Relaxed structures from a DFT study of BF3 adsorbed on TiN(111), with a full layer of NH in the places of the next N

They can include metastable forms and reference structures, such as a clean host or a free molecule. Learned potentials proposed many of the starting structures, and made any amorphous part.

A slab (BF3H12N48O12Ti48), relaxed in rev-vdW-DF2 with the first 48 atoms held:
124
Lattice="10.362 0 0 -5.181 8.9737 0 0 0 27.0378" pbc="T T F"
O 1.727 0 5.007
O 6.908 0 5.007
O -0.863 1.496 5.007
O 4.317 1.496 5.007
O 1.727 2.991 5.007
O 6.908 2.991 5.007
O -0.863 4.487 5.007
O 4.317 4.487 5.007
O -3.454 5.982 5.007
O 1.727 5.982 5.007
O -0.863 7.479 5.007
O 4.317 7.479 5.007
Ti 3.454 0 5.958
Ti 8.635 0 5.958
Ti 0.863 1.496 5.958
Ti 6.045 1.496 5.958
Ti -1.727 2.991 5.958
Ti 3.454 2.991 5.958
Ti 0.863 4.487 5.958
Ti 6.045 4.487 5.958
Ti -1.727 5.982 5.958
Ti 3.454 5.982 5.958
Ti -4.317 7.479 5.958
Ti 0.863 7.479 5.958
N 0 0 7.18
N 5.181 0 7.18
N 2.591 1.496 7.18
N 7.772 1.496 7.18
N 0 2.991 7.18
N 5.181 2.991 7.18
N -2.591 4.487 7.18
N 2.591 4.487 7.18
N 0 5.982 7.18
N 5.181 5.982 7.18
N -2.591 7.479 7.18
N 2.591 7.479 7.18
Ti 1.727 0 8.401
Ti 6.908 0 8.401
Ti -0.863 1.496 8.401
Ti 4.317 1.496 8.401
Ti 1.727 2.991 8.401
Ti 6.908 2.991 8.401
Ti -0.863 4.487 8.401
Ti 4.317 4.487 8.401
Ti -3.454 5.982 8.401
Ti 1.727 5.982 8.401
Ti -0.863 7.479 8.401
Ti 4.317 7.479 8.401
N 3.46 0 9.623
N 8.635 0 9.622
N 0.865 1.496 9.622
N 6.047 1.497 9.624
N -1.73 2.997 9.625
N 3.457 2.991 9.623
N 0.862 4.487 9.625
N 6.044 4.491 9.626
N -1.729 5.985 9.626
N 3.452 5.978 9.623
N -4.318 7.48 9.622
N 0.863 7.476 9.623
Ti -0.001 0.005 10.837
Ti 2.594 1.495 10.845
Ti 7.778 1.498 10.849
Ti -0.004 2.988 10.848
Ti 5.184 2.995 10.849
Ti -0.002 5.983 10.85
Ti 2.593 7.477 10.845
Ti -2.591 4.491 10.854
Ti 2.589 4.478 10.854
Ti 5.178 5.995 10.853
Ti -2.597 7.486 10.852
Ti 0.012 8.973 10.856
N 1.725 0.002 12.059
N -0.859 1.489 12.067
N 4.322 1.498 12.067
N 1.733 2.99 12.065
N 6.909 2.994 12.07
N -0.865 4.488 12.07
N 4.32 4.486 12.069
N -3.463 6 12.077
N 1.724 5.98 12.066
N -0.864 7.476 12.069
N 4.319 7.482 12.06
N 1.726 8.969 12.066
Ti 3.471 0.004 13.293
Ti 0.917 1.519 13.253
Ti 6.062 1.501 13.307
Ti -1.728 2.999 13.3
Ti 3.464 2.985 13.321
Ti 0.856 4.479 13.306
Ti 6.038 4.505 13.319
Ti -1.734 6.001 13.32
Ti 3.448 5.973 13.293
Ti -4.325 7.496 13.299
Ti 0.87 7.47 13.321
Ti 3.411 8.94 13.253
N 5.186 0 14.376
N 2.604 1.496 14.371
N 7.784 1.491 14.376
N -0.001 2.978 14.377
N 5.19 2.992 14.383
N -2.591 4.489 14.379
N 2.588 4.483 14.376
N -0.004 5.976 14.383
N 5.178 5.988 14.36
N -2.593 7.484 14.36
N 2.583 7.466 14.372
N 10.345 0.027 14.59
H -0.534 0.932 14.701
H 2.492 1.367 15.383
H 7.816 1.452 15.402
H 0.011 2.928 15.402
H 5.187 2.979 15.407
H 2.587 4.49 15.401
H 7.77 4.478 15.403
H -0.001 5.966 15.407
H 5.121 6.127 15.377
H 2.743 7.492 15.385
H -2.698 7.6 15.376
H -0.013 8.972 15.4
B 5.272 8.812 16.176
F 4.621 7.635 16.603
F -3.746 8.787 16.603
F 9.802 0.964 16.747

A slab (BF3H12N48O12Ti48), relaxed in vdW-DF2 with the first 48 atoms held:
124
Lattice="10.6041 0 0 -5.3021 9.1834 0 0 0 27.6696" pbc="T T F"
O 1.768 0 5.124
O 7.069 0 5.124
O -0.883 1.531 5.124
O 4.418 1.531 5.124
O 1.768 3.061 5.124
O 7.069 3.061 5.124
O -0.883 4.592 5.124
O 4.418 4.592 5.124
O -3.535 6.122 5.124
O 1.768 6.122 5.124
O -0.883 7.653 5.124
O 4.418 7.653 5.124
Ti 3.534 0 6.098
Ti 8.837 0 6.098
Ti 0.883 1.531 6.098
Ti 6.186 1.531 6.098
Ti -1.768 3.061 6.098
Ti 3.534 3.061 6.098
Ti 0.883 4.592 6.098
Ti 6.186 4.592 6.098
Ti -1.768 6.122 6.098
Ti 3.534 6.122 6.098
Ti -4.418 7.653 6.098
Ti 0.883 7.653 6.098
N 0 0 7.348
N 5.302 0 7.348
N 2.651 1.531 7.348
N 7.953 1.531 7.348
N 0 3.061 7.348
N 5.302 3.061 7.348
N -2.651 4.592 7.348
N 2.651 4.592 7.348
N 0 6.122 7.348
N 5.302 6.122 7.348
N -2.651 7.653 7.348
N 2.651 7.653 7.348
Ti 1.768 0 8.597
Ti 7.069 0 8.597
Ti -0.883 1.531 8.597
Ti 4.418 1.531 8.597
Ti 1.768 3.061 8.597
Ti 7.069 3.061 8.597
Ti -0.883 4.592 8.597
Ti 4.418 4.592 8.597
Ti -3.535 6.122 8.597
Ti 1.768 6.122 8.597
Ti -0.883 7.653 8.597
Ti 4.418 7.653 8.597
N 8.836 -0.001 9.847
N 0.884 1.53 9.845
N 3.539 3.061 9.846
N 8.833 3.066 9.847
N 0.881 4.593 9.846
N 3.531 6.116 9.849
N -4.42 7.654 9.847
N 0.883 7.652 9.848
N -1.761 9.182 9.846
N 6.189 1.531 9.85
N 6.185 4.595 9.851
N -1.77 6.126 9.851
Ti 10.599 0.003 11.089
Ti 2.657 1.524 11.091
Ti 7.964 1.532 11.108
Ti -0.01 3.06 11.089
Ti 5.303 3.065 11.102
Ti -2.649 4.591 11.105
Ti 2.644 4.574 11.111
Ti 0 6.123 11.1
Ti 5.302 6.134 11.107
Ti -2.663 7.664 11.115
Ti 2.653 7.655 11.101
Ti 0.008 9.181 11.108
N 1.765 0 12.339
N -0.879 1.522 12.347
N 4.42 1.532 12.347
N 1.774 3.06 12.335
N 7.072 3.06 12.349
N -0.884 4.589 12.347
N 4.421 4.59 12.347
N 1.764 6.12 12.343
N -0.886 7.651 12.349
N 4.421 7.665 12.348
N 1.766 9.181 12.349
N -3.541 6.138 12.356
Ti 0.955 1.578 13.51
Ti 3.553 0.01 13.62
Ti 6.212 1.534 13.627
Ti -1.764 3.066 13.624
Ti 3.556 3.057 13.647
Ti 0.871 4.588 13.623
Ti 6.183 4.613 13.63
Ti -1.779 6.147 13.636
Ti 3.529 6.106 13.601
Ti 0.887 7.644 13.634
Ti -4.425 7.674 13.627
Ti 3.498 9.147 13.605
N 5.308 -0.001 14.691
N 2.658 1.531 14.683
N 7.957 1.533 14.69
N 0.002 3.047 14.687
N 5.31 3.064 14.698
N -2.649 4.594 14.691
N 2.649 4.586 14.688
N -0.004 6.114 14.696
N 5.3 6.122 14.667
N 2.631 7.63 14.681
N -2.649 7.662 14.681
N 5.212 9.148 14.948
H -0.202 0.981 15.092
H 2.548 1.441 15.695
H 8.041 1.486 15.707
H 0.023 3.036 15.708
H 5.324 3.05 15.717
H 2.645 4.601 15.708
H 7.953 4.582 15.711
H -0.005 6.109 15.716
H 5.24 6.212 15.683
H 2.763 7.633 15.694
H -2.752 7.759 15.693
H -0.001 9.182 15.711
B 5.258 8.901 16.552
F 4.604 7.702 16.934
F -3.995 8.878 17
F 9.886 0.836 17.138
